Relaxed structures: amorphous Si14Ge8Te42S36

A learned potential made each cell by melting and quenching, and DFT then relaxed it at 0 K.

A cell of the glass, with its volume free (8 Ge, 36 S, 14 Si and 42 Te atoms), relaxed in r2SCAN+rVV10:
100
Lattice="14.6683 0 0 0 14.6683 0 0 0 14.6683" pbc="T T T"
Te 12.98 3.154 0.001
S 1.781 8.813 0.023
Si 5.008 3.032 0.207
S 4.803 0.915 0.396
S 2.935 3.532 0.445
Ge 1.55 11.058 0.393
Si 13.473 12.051 0.433
S 3.478 12.006 0.491
Si 10.742 12.738 0.558
Ge 10.943 4.538 0.706
S 8.579 9.747 0.655
Ge 8.743 7.528 0.844
S 12.507 13.891 0.946
Si 3.063 1.632 1.421
S 1.251 0.522 1.515
S 6.183 4.074 1.663
S 5.548 9.086 1.862
Si 1.731 8.066 2.016
S 0.014 11.347 2.034
Te 14.074 7.218 2.141
S 3.176 6.499 2.296
S 9.49 12.528 2.308
Si 9.329 10.418 2.565
S 10.969 4.825 2.937
S 8.23 6.898 2.932
S 9.23 1.639 2.953
S 11.141 9.411 3.006
Si 4.16 8.163 3.182
S 0.605 3.884 3.446
Si 6.872 8.498 3.405
S 3.499 1.739 3.509
S 2.457 9.408 3.525
Si 1.929 0.327 3.563
S 12.458 1.617 3.637
S 5.959 13.649 3.718
Si 10.744 2.884 3.754
S 2.352 12.967 3.976
S 7.912 10.206 4.167
Si 14.142 2.509 4.591
Te 13.765 7.031 4.837
S 5.463 7.71 4.811
S 6.45 2.478 4.882
Si 8.48 1.874 4.952
S 0.577 0.768 5.141
Ge 4.314 12.94 5.066
Si 6.231 0.377 5.303
Ge 11.377 9.631 5.26
Ge 0.632 4.979 5.424
Te 13.973 10.011 5.514
Te 13.004 12.744 5.525
S 9.946 3.228 5.714
S 4.499 10.997 5.955
S 8.23 0.08 6.059
Te 10.472 11.889 6.179
S 13.704 3.604 6.371
S 4.56 0.003 6.539
Te 10.518 7.481 6.527
Te 2.723 5.274 6.883
Te 2.293 8.623 7.343
Te 7.028 5.703 7.493
Te 7.887 8.303 7.73
Te 2.269 11.46 7.684
Te 11.581 0.693 7.771
Te 13.837 13.789 8.003
Te 12.662 7.891 8.511
Te 1.014 3.905 9.008
Te 10.755 4.158 9.08
Te 5.298 9.037 9.208
Te 8.518 2.353 9.364
Te 4.743 12.822 9.618
Te 0.992 7.782 9.716
Ge 9.981 0.208 9.809
Te 8.618 12.645 9.78
Te 0.417 11.556 9.942
Te 3.974 1.98 9.956
Te 6.614 5.185 10.124
Te 4.227 6.65 10.279
Te 13.394 2.415 10.546
Te 2.018 14.594 10.506
Te 11.172 8.838 10.648
Te 6.212 0.334 10.684
Te 11.108 11.566 10.73
Te 7.187 9.72 11.188
Te 2.196 9.913 11.298
Te 2.252 4.188 11.442
Te 10.69 5.392 11.533
Te 11.114 0.437 12.182
Ge 12.978 4.356 12.321
Te 0.291 0.998 12.412
Te 3.848 12.39 12.357
Te 0.243 6.097 12.483
S 6.07 3.605 13.119
Te 5.571 10.403 13.287
S 0.194 12.002 13.504
Te 9.127 13.915 13.728
S 7.294 6.629 14.049
S 9.152 3.487 14.511
Si 7.313 4.57 14.596
Te 11.116 7.009 14.627
S 11.714 10.947 14.577

A cell of the glass, with its volume free (8 Ge, 36 S, 14 Si and 42 Te atoms), relaxed in r2SCAN+rVV10:
100
Lattice="14.6877 0 0 0 14.6877 0 0 0 14.6877" pbc="T T T"
S 2.444 13.144 0.358
S 11.04 13.809 0.386
Te 0.25 9.709 0.586
Si 1.193 1.807 0.661
Ge 4.022 0.005 0.918
S 0.369 3.763 0.878
Te 6.292 4.155 0.999
Te 10.44 5.505 1.018
Te 11.243 2.778 1.24
Te 8.283 8.255 1.258
Si 11.279 11.933 1.355
S 14.266 0.662 1.489
S 2.983 1.812 1.787
Te 3.235 7.319 1.864
Si 13.632 2.643 2.033
Ge 13.73 7.882 1.976
Te 4.266 9.929 2.181
S 13.228 11.712 2.213
Te 7.584 0.548 2.362
Te 6.808 6.334 2.608
Te 5.386 13.561 2.83
S 10.139 11.529 3.107
S 11.951 8.54 3.242
Te 2.244 12.417 3.45
Te 0.564 6.504 3.642
Si 12.019 10.628 3.652
S 13.832 2.865 4.143
Te 9.365 3.511 4.112
Te 12.948 5.104 4.463
S 4.683 2.295 4.739
Te 1.137 14.496 4.804
Te 1.912 10.152 5.14
S 10.588 0.034 5.286
Te 5.367 8.464 5.599
S 9.662 8.466 5.589
Si 9.336 1.687 5.847
Te 3.908 6.112 5.779
Ge 2.982 1.27 5.859
Te 7.57 4.656 5.878
Te 7.48 11.503 5.946
Te 12.567 11.335 6.003
S 7.383 0.85 6.215
Si 6.168 2.614 6.237
S 1.958 3.11 6.731
Te 13.286 8.912 7.037
Si 8.497 9.581 7.014
Te 1.67 7.039 7.079
Si 11.165 0.351 7.317
Si 10.888 8.269 7.337
Te 4.737 11.666 7.255
S 13.277 0.398 7.454
Te 1.729 11.415 7.493
S 10.288 2.266 7.673
Te 6.818 7.778 7.836
S 3.651 0.467 7.875
S 10.631 6.259 7.965
S 5.536 3.396 8.142
Ge 3.444 2.648 8.338
S 10.301 13.421 8.411
S 9.932 9.73 8.601
S 14.001 4.059 8.727
Te 5.557 13.12 9.418
Si 13.561 0.019 9.54
S 13.805 12.588 9.71
Te 2.341 7.094 9.807
S 0.773 0.82 10.02
Ge 0.611 3.02 10.183
Ge 10.92 6.476 10.199
S 2.802 3.523 10.27
Te 5.451 8.93 10.298
Si 13.181 4.863 10.548
S 13.105 6.992 10.53
Ge 10.317 14.269 10.475
Te 2.62 9.721 10.577
S 12.106 0.927 10.797
Te 8.174 0.98 10.823
S 11.135 4.348 10.867
Te 6.848 11.168 10.94
Te 9.144 7.812 11.525
S 0.235 10.055 11.546
Si 0.245 12.15 11.488
S 2.247 12.98 11.529
Te 5.992 4.63 11.576
S 10.727 12.395 11.66
S 14.435 3.953 12.015
Te 8.315 5.492 12.783
Te 9.267 1.762 13.228
S 14.175 13.116 13.247
S 1.614 1.33 13.293
Si 1.478 13.881 13.306
Te 5.315 0.687 13.481
Si 10.057 12.519 13.665
Te 4.373 4.915 13.839
Te 6.558 8.445 13.797
S 7.959 12.688 13.865
Te 1.798 7.659 14.243
Te 4.904 10.624 14.298
S 10.75 10.633 14.427
Ge 7.645 0.153 14.498
Te 12.619 6.663 14.608

A cell of the glass, with its volume free (8 Ge, 36 S, 14 Si and 42 Te atoms), relaxed in r2SCAN+rVV10:
100
Lattice="14.7213 0 0 0 14.7213 0 0 0 14.7213" pbc="T T T"
Te 9.597 2.908 0.016
Si 13.688 6.049 0.145
S 3.087 13.399 0.068
Si 3.782 11.421 0.433
Te 10.089 13.834 0.382
Te 11.849 10.305 0.811
S 8.834 7.577 0.91
Ge 11.052 7.86 0.917
S 14.671 7.761 0.991
Ge 9.471 11.413 1.058
Te 0.254 0.827 1.176
S 5.988 0.556 1.369
S 2.306 10.155 1.351
Si 3.417 8.323 1.476
S 13.533 4.476 1.587
Si 4.487 13.807 1.663
S 5.514 8.475 1.808
S 5.302 11.849 1.855
Te 3.645 3.716 2.073
Te 12.537 1.281 2.372
Te 0.189 12.731 2.812
Si 12.043 5.213 2.947
S 11.839 7.317 2.935
Ge 4.827 1.601 3.006
S 10.118 4.253 3.056
S 2.834 7.38 3.31
Te 12.188 13.372 3.286
S 3.462 14.583 3.377
Te 8.537 11.086 3.491
Si 4.879 7.811 3.734
Te 14.494 10.167 4.054
Te 9.058 13.662 4.323
S 6.065 6.22 4.516
S 6.179 2.032 4.786
S 12.777 4.706 4.866
Si 10.824 3.865 5.035
Te 1.511 2.401 5.103
Te 12.021 10.477 5.229
S 5.144 9.25 5.281
S 10.798 1.772 5.461
S 5.8 12.878 5.874
Si 6.297 7.65 6.086
Ge 6.027 0.364 6.254
Te 1.511 4.757 6.577
S 8.306 8.201 6.591
Te 9.787 13.03 6.947
Te 13.011 14.389 6.931
Te 9.426 4.743 6.957
Te 0.53 8.767 7.021
Te 1.018 0.536 7.067
Ge 9.985 2.278 7.526
S 2.762 11.8 7.544
S 4.259 0.455 7.637
Ge 13.19 10.35 7.551
Si 4.502 13.047 7.579
Te 13.889 3.54 7.832
S 5.631 6.991 7.991
Te 7.952 0.609 8.143
Te 12.683 5.952 8.45
Si 7.525 7.817 8.547
Te 13.87 12.581 8.829
S 11.734 9.358 8.974
Te 6.636 3.005 9.242
Te 0.299 7.189 9.311
Te 11.829 1.952 9.403
S 5.301 12.365 9.44
Si 3.432 11.346 9.527
Te 2.48 3.325 9.726
S 7.526 9.574 9.735
S 8.552 6.513 9.891
S 3.652 9.292 10.14
Te 10.837 13.147 10.253
Te 13.247 9.612 10.844
S 2.147 12.046 11.106
Si 8.197 8.169 11.196
Te 8.282 12.755 11.217
Te 11.621 4.078 11.301
Te 3.911 5.187 11.269
Te 2.541 1.063 11.371
Te 5.794 1.481 11.383
Te 14.387 0.772 11.635
Ge 2.84 10.139 12.051
S 9.884 8.698 12.346
Te 11.93 11.677 12.323
Te 8.541 4.439 12.721
S 6.772 7.879 12.755
S 0.962 9.196 12.807
Ge 4.886 3.443 12.954
Te 8.134 14.601 13.225
S 0.328 5.641 13.262
Te 12 2.354 13.411
S 4.582 10.448 13.429
Te 14.162 13.818 13.812
Si 8.381 8.728 13.882
S 11.817 6.517 14.013
Si 1.213 7.437 14.024
Te 2.883 2.466 14.34
S 7.826 10.691 14.402
S 3.253 7.07 14.476
Te 6.46 4.612 14.616

A cell of the glass, with its volume free (8 Ge, 36 S, 14 Si and 42 Te atoms), relaxed in r2SCAN+rVV10:
100
Lattice="14.8311 0 0 0 14.8311 0 0 0 14.8311" pbc="T T T"
S 8.33 5.435 0.004
Ge 9.04 9.491 0.102
S 1.66 12.316 0.16
S 9.504 2.18 0.526
Te 4.341 9.869 0.817
S 7.981 11.299 0.933
Te 13.571 10.084 1.138
S 10.868 13.428 1.292
S 1.482 0.923 1.368
Si 2.133 2.955 1.367
Si 3.273 12.079 1.512
S 4.834 13.533 1.632
Te 10.154 7.912 1.816
S 4.132 3.395 1.958
S 12.873 1.391 2.483
S 0.709 3.758 2.735
S 1.71 8.139 2.74
Si 0.127 1.71 2.821
Si 14.434 8.553 2.893
S 13.403 6.668 2.967
Te 6.28 9.638 3.016
Te 10.891 10.094 3.259
S 2.432 12.299 3.451
Si 4.096 13.658 3.631
S 3.876 0.86 4.186
S 12.667 13.059 4.236
Si 13.072 0.322 4.32
Te 4.963 7.63 4.316
Te 8.299 6.131 4.516
Te 9.821 3.873 4.56
S 9.032 13.492 4.567
S 0.286 0.728 4.714
S 14.47 9.564 4.798
Si 1.466 8.431 4.852
Ge 13.847 6.198 5.134
Te 8.736 9.483 5.2
S 5.372 12.969 5.202
Si 10.977 13.625 5.435
S 13.52 4.055 5.695
S 11.589 0.836 5.779
S 1.08 6.574 5.861
Ge 5.018 0.219 6.064
Te 3.497 9.21 6.075
Ge 8.769 11.902 6.168
Ge 11.463 4.723 6.38
Te 11.87 7.324 6.426
Te 7.324 1.306 6.63
Te 4.877 4.594 6.808
Te 2.339 2.888 7.004
S 10.801 12.297 7.08
Te 7.424 5.999 7.177
Te 1.888 12.038 7.166
Te 14.401 13.469 7.525
Te 6.864 8.773 7.673
Te 3.144 0.336 7.921
Te 6.822 12.048 7.978
Te 14.598 10.482 8.538
Te 6.183 2.58 8.768
Te 10.911 4.135 8.837
Te 1.35 4.063 9.303
Te 4.468 6.824 9.26
Te 12.72 6.309 9.424
Te 0.774 8.067 9.545
Te 9.583 9.547 9.558
Te 11.237 0.068 9.715
Te 13.478 1.815 9.731
Te 0.468 14.597 9.923
Te 8.494 12.064 10.141
Te 12.184 10.417 10.453
Te 3.639 4.593 10.705
Te 7.201 0.618 10.756
Te 5.135 13.671 10.911
Te 4.664 8.866 11.164
Ge 2.109 9.227 11.476
S 1.521 11.426 11.484
Te 11.934 12.971 11.515
S 13.397 5.396 11.672
S 7.247 5.732 11.792
S 10.277 3.644 12.157
Te 3.086 0.045 12.443
S 10.57 7.125 12.564
Si 11.585 5.236 12.723
Si 8.569 6.731 13.142
Ge 2.798 12.367 13.069
S 7.625 8.612 13.442
Te 5.281 11.626 13.381
S 8.83 13.886 13.563
S 12.118 1.076 13.655
S 5.768 3.066 13.697
Si 6.558 5.031 13.686
Te 1.7 7.903 13.672
S 10.563 10.736 13.815
Si 11.011 2.871 14.009
Te 13.844 8.139 14.016
S 2.193 3.751 14.21
S 4.893 6.088 14.52
Ge 10.348 0.223 14.712
S 12.103 4.564 14.696
Si 4.217 4.092 14.786
Si 9.575 12.328 14.813

A cell of the glass, with its volume free (8 Ge, 36 S, 14 Si and 42 Te atoms), relaxed in r2SCAN+rVV10:
100
Lattice="14.7508 0 0 0 14.7508 0 0 0 14.7508" pbc="T T T"
Te 2.676 4.837 0.087
S 13.745 6.449 0.207
S 0.643 9.722 0.273
S 7.8 4.888 0.386
Si 9.028 6.488 1.085
Ge 11.835 7.093 1.209
Te 4.476 10.134 1.306
Te 2.919 14.206 1.307
Ge 6.12 6.055 1.366
Si 14.532 8.074 1.351
Te 11.907 2.142 1.535
Te 8.806 10.895 1.587
Te 10.107 13.299 1.813
S 7.527 7.737 1.983
Ge 2.042 9.678 2.048
Te 14.381 13.273 1.971
Ge 4.883 2.541 2.329
S 10.529 5.765 2.44
S 12.791 8.69 2.437
S 1.474 7.545 2.549
Te 4.927 12.635 2.477
Te 6.951 1.001 2.684
Te 14.457 2.2 2.748
Te 4.916 4.948 3.418
Te 2.834 1.33 3.536
Te 12.096 12.423 3.487
Te 14.529 4.699 3.941
Te 7.394 10.949 4.022
Te 1.457 11.254 4.035
Te 5.026 8.429 4.505
Te 8.001 2.853 4.724
Te 12.118 1.172 4.789
Te 8.958 13.066 5.024
Te 2.478 3.722 5.565
Te 12.065 4.352 5.57
Te 2.798 9.511 5.773
Te 14.531 7.857 5.906
Te 8.385 7.038 5.954
Te 9.651 1.231 6.256
Te 11.939 7.018 6.459
Te 13.706 1.918 6.895
Te 0.727 14.449 6.926
Te 5.805 7.204 6.968
Te 4.822 3.261 7.142
Te 9.167 4.675 7.055
Te 4.64 0.533 7.43
Te 7.695 12.417 7.447
S 10.491 10.018 7.508
S 13.826 10.928 8.148
S 0.463 4.863 8.193
Si 0.496 7.002 8.165
Te 7.187 0.139 8.438
Ge 14.116 13.117 8.648
Te 11.597 13.734 8.57
S 2.537 7.526 8.686
Si 11.792 11.23 8.688
S 2.547 11.419 9.081
Si 9.841 9.408 9.474
S 6.651 6.238 9.735
S 13.913 7.418 9.77
S 7.765 9.75 9.793
Te 4.143 3.991 9.892
S 12.074 4.631 9.854
S 9.955 7.367 9.947
Si 14.077 5.3 9.95
Ge 2.477 9.336 9.959
S 13.875 1.693 10.35
S 10.393 1.787 10.441
Si 7.897 7.729 10.535
S 5.431 12.578 10.499
S 11.203 10.578 10.632
Te 3.007 1.716 10.748
S 0.127 13.307 10.83
Si 12.174 2.816 10.94
Si 1.512 11.731 10.953
S 4.372 9.117 11.126
S 7.157 2.016 11.221
S 0.725 9.759 11.26
Ge 0.731 2.637 11.62
S 0.454 4.871 11.702
Si 4.567 11.123 11.812
S 8.589 13.481 11.846
Si 9.068 2.761 11.85
S 9.236 4.8 11.944
Ge 6.888 5.394 12.104
Si 6.611 12.855 12.257
S 7.523 7.634 12.597
S 2.82 12.08 12.635
Si 7.728 0.538 12.663
S 12.177 3.281 13.02
S 6.175 11.02 13.226
S 12.236 14.442 13.349
S 6.009 14.46 13.565
S 9.114 1.69 13.754
Si 12.955 1.574 14.057
Te 0.732 1.752 14.078
Te 13.783 12.694 14.108
Te 4.401 6.95 14.357
Te 4.477 2.825 14.493
S 10.259 7.588 14.465

A cell of the glass, with its volume free (8 Ge, 36 S, 14 Si and 42 Te atoms), relaxed in r2SCAN+rVV10:
100
Lattice="14.6977 0 0 0 14.6977 0 0 0 14.6977" pbc="T T T"
S 11.626 5.412 0.121
S 5.575 6.728 0.145
Si 2.851 9.377 0.228
S 10.927 14.356 0.241
Ge 7.65 5.742 0.364
Si 13.425 6.517 0.531
S 1.394 10.94 0.468
Si 12.893 3.762 0.596
Si 12.675 0.802 0.721
S 7.994 9.281 0.743
S 7.029 3.583 0.76
S 4.748 10.14 0.815
Te 0.196 14.307 1.079
S 14.619 4.869 1.216
S 2.269 7.538 1.184
Te 7.599 13.209 1.332
Te 4.252 1.152 1.535
Si 10.101 13.13 1.794
S 13.196 8.078 1.932
S 10.984 11.165 1.854
S 12.291 2.38 2.132
Te 3.92 3.873 2.31
Te 8.876 6.742 2.579
Ge 1.48 11.239 2.698
S 3.248 12.542 3.082
Te 1.717 2.414 3.159
Te 9.043 4.039 3.444
Te 14.123 12.873 3.414
S 10.387 13.703 3.819
Te 12.284 6.778 3.883
Te 5.812 1.251 4.049
Te 1.25 9.041 3.984
Ge 10.413 11.423 4.031
Te 6.767 13.381 3.975
Te 6.255 5.908 4.094
Te 4.822 8.327 4.231
Te 8.271 10.114 4.496
Te 3.512 5.932 4.854
Te 4.236 11.658 5.145
Te 0.952 14.439 5.256
Te 0.365 3.521 5.387
S 12.145 10.846 5.357
Te 14.402 6.208 5.549
Te 9.408 7.458 5.534
Te 10.384 4.748 5.754
Te 1.875 10.532 6.279
S 12.125 14.463 6.514
Si 11.949 12.332 6.869
S 8.908 1.117 7.123
Te 3.579 3.645 7.134
Te 6.296 9.255 7.085
Te 3.878 0.923 7.507
S 9.946 12.357 7.6
Ge 0.083 13.859 7.737
Si 10.383 14.45 7.774
Te 12.694 2.998 7.92
Te 6.071 4.652 7.851
S 13.606 11.899 8.105
Te 4.117 8.387 8.609
Te 2.359 12.71 8.594
Te 11.194 6.239 8.671
Te 14.621 1.455 9.119
Si 8.914 1.55 9.244
Te 0.739 6.267 9.221
Te 8.163 9.512 9.193
Te 8.409 6.865 9.626
Te 13.265 7.875 9.613
S 10.591 0.328 9.817
S 7.062 0.673 9.847
S 9.124 3.553 9.775
Te 5.282 6.266 9.947
Ge 11.459 3.896 10.195
Te 3.197 1.326 10.252
S 11.683 11.201 10.666
Ge 1.473 12.148 10.946
Te 0.394 4.381 11.231
S 0.381 10.196 11.19
S 14.431 13.375 11.703
Si 13.48 11.468 11.806
Si 6.843 1.172 11.9
S 5.826 3.031 12.171
S 3.333 12.171 12.157
Ge 3.801 14.376 12.182
S 6.552 9.27 12.539
Si 10.932 10.658 12.579
S 10.169 8.665 12.717
S 5.942 14.184 12.838
Te 2.53 4.775 12.885
S 2.884 8.758 12.895
S 8.635 1.588 12.983
S 8.496 5.223 12.998
S 9.147 11.72 13.104
Te 13.059 2.169 13.345
Si 7.54 3.38 13.401
S 14.184 7.428 13.446
Si 8.441 9.722 13.401
S 12.68 11.024 13.736
Te 2.365 1.071 13.796
Ge 1.682 7.042 13.76
Si 6.097 8.757 14.583
